Relaxed structures from a DFT study of tBuNH2 adsorbed on amorphous HfO2 with 6.7 OH per nm²

They can include metastable forms and reference structures, such as a clean host or a free molecule. Learned potentials proposed many of the starting structures, and made any amorphous part.

A slab (C4H25Hf28NO63), relaxed in r2SCAN+rVV10 with the first 49 atoms held:
121
Lattice="11.0452 0 0 -0.3012 10.8186 0 0 0 34" pbc="T T F"
H 3.936 6.808 5
O 4.146 7.473 5.655
H 0.503 1.544 6.021
H 2.618 3.776 6.006
O 1.034 0.885 6.479
O 1.971 3.436 6.627
H 6.892 8.544 6.691
O 1.544 9.102 6.869
O 9.528 8.735 7.066
Hf 3.057 7.979 7.209
H 4.377 10.627 7.22
O 2.018 6.307 7.3
O 4.565 9.685 7.311
O 6.901 8.257 7.61
Hf -0.088 9.996 7.559
O 10.165 4.413 7.75
Hf 2.333 1.742 7.914
O 4.261 1.958 7.916
Hf 1.026 4.792 7.981
H 6.879 6.044 7.958
O 9.872 0.572 8.287
O 6.962 5.309 8.578
O 7.571 2.533 8.751
Hf 8.725 8.243 8.782
O 1.72 0.124 8.932
Hf 5.617 9.168 9.042
O 1.548 3.061 9.13
Hf 8.717 4.309 9.109
O 3.958 7.954 9.117
Hf 5.618 2.347 9.356
O 9.403 6.454 9.389
O 10.53 9.066 9.431
O 5.564 0.263 9.567
Hf 8.797 1.012 9.78
O 7.66 9.826 9.836
O 0.983 5.385 9.872
O 5.046 4.194 9.951
O 6.887 7.56 9.973
O 9.74 2.813 10.215
Hf 6.206 5.764 10.69
O 1.466 8.172 10.661
Hf 0.733 10.249 10.7
Hf -0.152 6.857 10.828
Hf 0.517 3.438 10.92
O 7.726 4.499 10.956
O 4.279 2.079 11.061
O 6.846 1.814 11.203
Hf 3.387 7.977 11.179
O 5.192 9.052 11.168
O 9.971 0.159 11.243
O 0.987 1.483 11.339
O 4.175 6.113 11.331
O 2.786 10.163 11.541
Hf 5.192 0.302 11.639
O 10.296 5.038 11.596
Hf 4.029 3.994 11.777
O 9.401 8.091 11.798
Hf 7.374 8.722 11.768
O 2.082 3.889 12.161
O 6.741 6.895 12.479
O 6.685 10.467 12.549
Hf 7.482 3.122 12.601
O 5.785 4.268 12.598
O 0.442 9.895 12.721
O 0.392 6.866 12.922
Hf 10.779 1.057 12.968
O 8.852 1.712 13.218
O -0.081 3.15 13.231
O 3.012 8.106 13.248
O 4.39 0.156 13.501
Hf 10.23 5.149 13.58
Hf 10.149 8.585 13.746
Hf 2.233 10.072 13.739
O 8.297 4.669 13.831
H 5.82 4.858 13.905
O 7.953 8.764 13.869
O 3.202 5.223 14.011
O 1.56 1.228 14.063
O 6.532 1.895 14.086
Hf 1.856 3.315 14.145
Hf 7.946 0.166 14.249
O 3.9 2.879 14.219
Hf 7.425 6.697 14.382
Hf 1.922 6.804 14.381
O 9.658 10.513 14.379
O 9.463 6.825 14.628
O 0.746 5.032 14.831
O 5.902 5.286 14.839
O 0.982 8.616 14.866
Hf 4.891 1.316 15.036
O 6.08 10.615 15.63
H 8.835 2.492 15.657
O 3.067 10.688 15.695
Hf 4.195 4.675 15.762
H 5.952 9.673 15.847
O 6.616 7.63 15.96
N 8.457 1.658 16.107
H -0.013 0.818 16.217
O 2.385 3.558 16.237
O 2.962 6.44 16.175
H 7.52 1.937 16.393
H 2.434 10.755 16.414
H 6.036 7.114 16.54
O 5.068 2.774 16.598
H 1.72 4.142 16.622
H 10.935 2.534 16.662
C 10.728 1.513 17
H 3.17 6.891 16.997
H 8.947 10.033 16.992
C 9.252 1.356 17.336
H 4.905 2.715 17.542
O 4.902 5.484 17.489
C 8.643 10.743 17.764
H 0.295 1.336 17.887
H 5.673 5.102 17.915
H 7.576 10.607 17.947
H 9.045 3.369 18.122
C 8.858 2.34 18.438
H 7.795 2.242 18.68
H 9.186 10.499 18.679
H 9.429 2.153 19.349

A slab (C4H25Hf28NO63), relaxed in r2SCAN+rVV10 with the first 49 atoms held:
121
Lattice="11.0452 0 0 -0.3012 10.8186 0 0 0 34" pbc="T T F"
H 3.936 6.808 5
O 4.146 7.473 5.655
H 0.503 1.544 6.021
H 2.618 3.776 6.006
O 1.034 0.885 6.479
O 1.971 3.436 6.627
H 6.892 8.544 6.691
O 1.544 9.102 6.869
O 9.528 8.735 7.066
Hf 3.057 7.979 7.209
H 4.377 10.627 7.22
O 2.018 6.307 7.3
O 4.565 9.685 7.311
O 6.901 8.257 7.61
Hf -0.088 9.996 7.559
O 10.165 4.413 7.75
Hf 2.333 1.742 7.914
O 4.261 1.958 7.916
Hf 1.026 4.792 7.981
H 6.879 6.044 7.958
O 9.872 0.572 8.287
O 6.962 5.309 8.578
O 7.571 2.533 8.751
Hf 8.725 8.243 8.782
O 1.72 0.124 8.932
Hf 5.617 9.168 9.042
O 1.548 3.061 9.13
Hf 8.717 4.309 9.109
O 3.958 7.954 9.117
Hf 5.618 2.347 9.356
O 9.403 6.454 9.389
O 10.53 9.066 9.431
O 5.564 0.263 9.567
Hf 8.797 1.012 9.78
O 7.66 9.826 9.836
O 0.983 5.385 9.872
O 5.046 4.194 9.951
O 6.887 7.56 9.973
O 9.74 2.813 10.215
Hf 6.206 5.764 10.69
O 1.466 8.172 10.661
Hf 0.733 10.249 10.7
Hf -0.152 6.857 10.828
Hf 0.517 3.438 10.92
O 7.726 4.499 10.956
O 4.279 2.079 11.061
O 6.846 1.814 11.203
Hf 3.387 7.977 11.179
O 5.192 9.052 11.168
O 9.972 0.159 11.243
O 0.987 1.483 11.339
O 4.175 6.113 11.331
O 2.787 10.162 11.541
Hf 5.191 0.302 11.639
O 10.296 5.037 11.596
Hf 4.029 3.994 11.776
O 9.401 8.091 11.798
Hf 7.374 8.721 11.768
O 2.082 3.888 12.162
O 6.741 6.895 12.479
O 6.685 10.467 12.548
Hf 7.481 3.122 12.603
O 5.784 4.266 12.599
O 0.443 9.895 12.721
O 0.392 6.866 12.922
Hf 10.779 1.057 12.969
O 8.852 1.711 13.218
O -0.082 3.15 13.233
O 3.012 8.107 13.248
O 4.389 0.16 13.501
Hf 10.229 5.149 13.58
Hf 10.15 8.584 13.745
Hf 2.234 10.072 13.739
O 8.296 4.67 13.83
H 5.819 4.857 13.908
O 7.952 8.763 13.869
O 3.202 5.222 14.012
O 1.559 1.228 14.064
O 6.535 1.895 14.091
Hf 1.856 3.315 14.146
Hf 7.946 0.164 14.249
O 3.899 2.878 14.224
Hf 7.424 6.696 14.382
Hf 1.922 6.805 14.381
O 9.658 10.511 14.377
O 9.463 6.825 14.628
O 0.745 5.033 14.831
O 5.901 5.286 14.841
O 0.982 8.616 14.866
Hf 4.892 1.316 15.039
O 6.079 10.613 15.628
H 8.879 2.466 15.67
O 3.068 10.687 15.695
Hf 4.193 4.674 15.765
H 5.952 9.671 15.847
O 6.617 7.63 15.961
N 8.475 1.641 16.113
H 11.02 0.718 16.241
O 2.38 3.561 16.239
O 2.962 6.441 16.175
H 7.543 1.943 16.392
H 2.435 10.752 16.414
H 6.036 7.114 16.54
O 5.065 2.773 16.603
H 1.716 4.149 16.619
H -0.063 2.433 16.692
C 10.735 1.42 17.024
H 3.169 6.892 16.997
H 8.874 9.99 17.005
C 9.251 1.312 17.349
H 4.899 2.712 17.546
O 4.9 5.484 17.491
C 8.592 10.711 17.776
H 0.285 1.218 17.917
H 5.669 5.102 17.919
H 7.521 10.611 17.957
H 9.108 3.332 18.134
C 8.882 2.309 18.448
H 7.815 2.248 18.681
H 9.125 10.449 18.691
H 9.439 2.102 19.363

A slab (C4H25Hf28NO63), relaxed in r2SCAN+rVV10 with the first 49 atoms held:
121
Lattice="11.0452 0 0 -0.3012 10.8186 0 0 0 34" pbc="T T F"
H 3.936 6.808 5
O 4.146 7.473 5.655
H 0.503 1.544 6.021
H 2.618 3.776 6.006
O 1.034 0.885 6.479
O 1.971 3.436 6.627
H 6.892 8.544 6.691
O 1.544 9.102 6.869
O 9.528 8.735 7.066
Hf 3.057 7.979 7.209
H 4.377 10.627 7.22
O 2.018 6.307 7.3
O 4.565 9.685 7.311
O 6.901 8.257 7.61
Hf -0.088 9.996 7.559
O 10.165 4.413 7.75
Hf 2.333 1.742 7.914
O 4.261 1.958 7.916
Hf 1.026 4.792 7.981
H 6.879 6.044 7.958
O 9.872 0.572 8.287
O 6.962 5.309 8.578
O 7.571 2.533 8.751
Hf 8.725 8.243 8.782
O 1.72 0.124 8.932
Hf 5.617 9.168 9.042
O 1.548 3.061 9.13
Hf 8.717 4.309 9.109
O 3.958 7.954 9.117
Hf 5.618 2.347 9.356
O 9.403 6.454 9.389
O 10.53 9.066 9.431
O 5.564 0.263 9.567
Hf 8.797 1.012 9.78
O 7.66 9.826 9.836
O 0.983 5.385 9.872
O 5.046 4.194 9.951
O 6.887 7.56 9.973
O 9.74 2.813 10.215
Hf 6.206 5.764 10.69
O 1.466 8.172 10.661
Hf 0.733 10.249 10.7
Hf -0.152 6.857 10.828
Hf 0.517 3.438 10.92
O 7.726 4.499 10.956
O 4.279 2.079 11.061
O 6.846 1.814 11.203
Hf 3.387 7.977 11.179
O 5.192 9.052 11.168
O 9.98 0.157 11.237
O 0.99 1.486 11.342
O 4.173 6.113 11.33
O 2.79 10.164 11.546
Hf 5.19 0.302 11.641
O 10.297 5.036 11.597
Hf 4.028 3.996 11.774
O 9.401 8.09 11.797
Hf 7.373 8.72 11.768
O 2.081 3.887 12.163
O 6.74 6.893 12.479
O 6.686 10.467 12.548
Hf 7.481 3.123 12.599
O 5.781 4.266 12.599
O 0.447 9.896 12.722
O 0.393 6.866 12.921
Hf 10.783 1.055 12.968
O 8.853 1.709 13.2
O -0.084 3.148 13.244
O 3.013 8.106 13.25
O 4.396 0.159 13.508
Hf 10.229 5.151 13.581
Hf 10.15 8.584 13.744
Hf 2.237 10.075 13.743
O 8.295 4.67 13.829
H 5.815 4.857 13.913
O 7.951 8.761 13.869
O 3.2 5.216 14.014
O 1.561 1.229 14.068
O 6.535 1.895 14.085
Hf 1.857 3.318 14.149
Hf 7.948 0.166 14.245
O 3.9 2.876 14.243
Hf 7.423 6.696 14.384
Hf 1.922 6.806 14.381
O 9.655 10.51 14.371
O 9.462 6.826 14.628
O 0.744 5.037 14.832
O 5.897 5.287 14.844
O 0.982 8.615 14.866
Hf 4.901 1.315 15.049
H 9.107 2.411 15.476
O 6.103 10.628 15.643
O 3.072 10.689 15.701
Hf 4.19 4.671 15.771
H 5.979 9.688 15.873
N 8.565 1.746 16.028
O 6.617 7.631 15.962
H 7.675 2.226 16.17
O 2.368 3.56 16.244
O 2.959 6.441 16.177
H 2.436 10.765 16.417
H 0.185 1.776 16.546
H 6.029 7.118 16.537
H 10.656 0.114 16.646
O 5.073 2.783 16.602
H 1.702 4.147 16.621
H 3.173 6.896 16.994
C 10.645 1.079 17.153
C 9.222 1.585 17.357
H 9.812 3.673 17.464
O 4.896 5.49 17.494
H 4.988 2.727 17.556
H 8.084 10.427 17.676
H 5.67 5.127 17.929
H 0.097 0.985 18.12
C 9.251 2.945 18.058
C 8.406 0.583 18.166
H 8.237 3.333 18.196
H 7.372 0.922 18.277
H 9.724 2.87 19.039
H 8.837 0.463 19.16

A slab (C4H25Hf28NO63), relaxed in r2SCAN+rVV10 with the first 49 atoms held:
121
Lattice="11.0452 0 0 -0.3012 10.8186 0 0 0 34" pbc="T T F"
H 3.936 6.808 5
O 4.146 7.473 5.655
H 0.503 1.544 6.021
H 2.618 3.776 6.006
O 1.034 0.885 6.479
O 1.971 3.436 6.627
H 6.892 8.544 6.691
O 1.544 9.102 6.869
O 9.528 8.735 7.066
Hf 3.057 7.979 7.209
H 4.377 10.627 7.22
O 2.018 6.307 7.3
O 4.565 9.685 7.311
O 6.901 8.257 7.61
Hf -0.088 9.996 7.559
O 10.165 4.413 7.75
Hf 2.333 1.742 7.914
O 4.261 1.958 7.916
Hf 1.026 4.792 7.981
H 6.879 6.044 7.958
O 9.872 0.572 8.287
O 6.962 5.309 8.578
O 7.571 2.533 8.751
Hf 8.725 8.243 8.782
O 1.72 0.124 8.932
Hf 5.617 9.168 9.042
O 1.548 3.061 9.13
Hf 8.717 4.309 9.109
O 3.958 7.954 9.117
Hf 5.618 2.347 9.356
O 9.403 6.454 9.389
O 10.53 9.066 9.431
O 5.564 0.263 9.567
Hf 8.797 1.012 9.78
O 7.66 9.826 9.836
O 0.983 5.385 9.872
O 5.046 4.194 9.951
O 6.887 7.56 9.973
O 9.74 2.813 10.215
Hf 6.206 5.764 10.69
O 1.466 8.172 10.661
Hf 0.733 10.249 10.7
Hf -0.152 6.857 10.828
Hf 0.517 3.438 10.92
O 7.726 4.499 10.956
O 4.279 2.079 11.061
O 6.846 1.814 11.203
Hf 3.387 7.977 11.179
O 5.192 9.052 11.168
O 9.971 0.159 11.244
O 0.986 1.483 11.339
O 4.175 6.113 11.331
O 2.786 10.162 11.542
Hf 5.193 0.303 11.639
O 10.295 5.038 11.596
Hf 4.029 3.994 11.778
O 9.401 8.091 11.799
Hf 7.375 8.722 11.768
O 2.082 3.889 12.161
O 6.742 6.896 12.479
O 6.686 10.467 12.549
Hf 7.482 3.123 12.6
O 5.785 4.269 12.598
O 0.442 9.896 12.721
O 0.392 6.865 12.922
Hf 10.778 1.058 12.969
O 8.852 1.713 13.218
O -0.081 3.15 13.23
O 3.011 8.106 13.248
O 4.39 0.154 13.501
Hf 10.23 5.148 13.58
Hf 10.149 8.586 13.746
Hf 2.233 10.071 13.738
O 8.298 4.668 13.833
H 5.821 4.859 13.906
O 7.954 8.764 13.87
O 3.203 5.223 14.011
O 1.562 1.228 14.061
O 6.53 1.894 14.083
Hf 1.856 3.315 14.145
O 3.9 2.878 14.217
Hf 7.946 0.168 14.25
Hf 7.425 6.697 14.383
Hf 1.922 6.804 14.381
O 9.658 10.515 14.382
O 9.463 6.825 14.628
O 0.747 5.032 14.831
O 5.903 5.287 14.84
O 0.983 8.616 14.866
Hf 4.89 1.316 15.034
H 8.764 2.525 15.65
O 6.08 10.615 15.631
O 3.068 10.687 15.694
Hf 4.195 4.675 15.763
H 5.952 9.673 15.847
O 6.617 7.63 15.96
N 8.434 1.674 16.106
H -0.002 0.942 16.175
O 2.387 3.557 16.237
O 2.963 6.441 16.175
H 7.491 1.909 16.411
H 2.436 10.751 16.414
H 6.037 7.115 16.54
H 10.871 2.658 16.601
O 5.069 2.772 16.598
H 1.722 4.138 16.624
C 10.722 1.632 16.956
H 3.17 6.891 16.997
H 9.051 10.091 16.986
C 9.261 1.411 17.322
H 4.899 2.711 17.541
O 4.901 5.483 17.49
H 0.316 1.497 17.83
C 8.722 10.788 17.76
H 5.67 5.1 17.918
H 7.664 10.606 17.956
H 8.982 3.417 18.104
C 8.845 2.382 18.427
H 7.793 2.239 18.689
H 9.285 10.572 18.67
H 9.441 2.225 19.328

A slab (C4H25Hf28NO63), relaxed in r2SCAN+rVV10 with the first 49 atoms held:
121
Lattice="11.0452 0 0 -0.3012 10.8186 0 0 0 34" pbc="T T F"
H 3.936 6.808 5
O 4.146 7.473 5.655
H 0.503 1.544 6.021
H 2.618 3.776 6.006
O 1.034 0.885 6.479
O 1.971 3.436 6.627
H 6.892 8.544 6.691
O 1.544 9.102 6.869
O 9.528 8.735 7.066
Hf 3.057 7.979 7.209
H 4.377 10.627 7.22
O 2.018 6.307 7.3
O 4.565 9.685 7.311
O 6.901 8.257 7.61
Hf -0.088 9.996 7.559
O 10.165 4.413 7.75
Hf 2.333 1.742 7.914
O 4.261 1.958 7.916
Hf 1.026 4.792 7.981
H 6.879 6.044 7.958
O 9.872 0.572 8.287
O 6.962 5.309 8.578
O 7.571 2.533 8.751
Hf 8.725 8.243 8.782
O 1.72 0.124 8.932
Hf 5.617 9.168 9.042
O 1.548 3.061 9.13
Hf 8.717 4.309 9.109
O 3.958 7.954 9.117
Hf 5.618 2.347 9.356
O 9.403 6.454 9.389
O 10.53 9.066 9.431
O 5.564 0.263 9.567
Hf 8.797 1.012 9.78
O 7.66 9.826 9.836
O 0.983 5.385 9.872
O 5.046 4.194 9.951
O 6.887 7.56 9.973
O 9.74 2.813 10.215
Hf 6.206 5.764 10.69
O 1.466 8.172 10.661
Hf 0.733 10.249 10.7
Hf -0.152 6.857 10.828
Hf 0.517 3.438 10.92
O 7.726 4.499 10.956
O 4.279 2.079 11.061
O 6.846 1.814 11.203
Hf 3.387 7.977 11.179
O 5.192 9.052 11.168
O 9.97 0.164 11.252
O 0.991 1.484 11.342
O 4.177 6.116 11.338
O 2.795 10.183 11.548
Hf 5.151 0.297 11.636
O 10.289 5.041 11.595
Hf 7.384 8.696 11.746
Hf 4.036 3.984 11.801
O 9.41 8.097 11.799
O 2.08 3.923 12.147
O 6.749 6.888 12.47
O 6.697 10.461 12.49
Hf 7.493 3.133 12.588
O 5.803 4.277 12.601
O 0.455 9.909 12.729
O 0.397 6.872 12.917
Hf 10.788 1.06 12.982
O 8.862 1.726 13.243
O -0.072 3.155 13.216
O 3.018 8.122 13.245
O 4.448 0.133 13.53
Hf 10.24 5.157 13.579
O 8.302 4.681 13.85
Hf 10.166 8.605 13.756
Hf 2.259 10.098 13.761
H 5.807 4.905 13.898
O 7.936 8.765 13.851
O 3.214 5.23 14.021
Hf 7.906 0.144 14.145
O 1.557 1.229 14.074
O 6.574 1.891 14.082
O 3.889 2.849 14.092
Hf 1.865 3.322 14.126
Hf 7.443 6.718 14.388
Hf 1.932 6.813 14.37
O 9.624 10.524 14.386
O 9.481 6.84 14.622
O 0.76 5.034 14.819
O 5.886 5.347 14.824
O 0.994 8.633 14.861
Hf 4.911 1.401 15.053
O 6.212 10.745 15.696
O 3.106 10.757 15.706
H 9.541 2.342 15.769
Hf 4.203 4.725 15.793
H 7.899 3.996 15.887
O 6.738 7.583 16.04
H 6.087 9.837 16.019
O 2.438 3.52 16.2
O 2.949 6.493 16.169
H 2.79 0.033 16.437
O 5.168 2.917 16.487
H 6.139 7.092 16.622
H 8.437 1.303 16.714
H 6.129 3.15 16.73
H 1.758 4.029 16.656
C 9.252 2.033 16.779
H 10.319 4.573 16.785
N 7.661 3.851 16.87
H 3.118 6.938 17.002
H 10.108 1.539 17.24
H 7.461 4.776 17.248
O 4.893 5.574 17.502
C 8.796 3.239 17.595
C 9.949 4.232 17.755
H 5.343 5.005 18.131
H 10.781 3.776 18.3
H 9.625 5.112 18.317
H 7.466 2.086 18.852
C 8.287 2.796 18.963
H 9.084 2.321 19.538
H 7.927 3.654 19.536
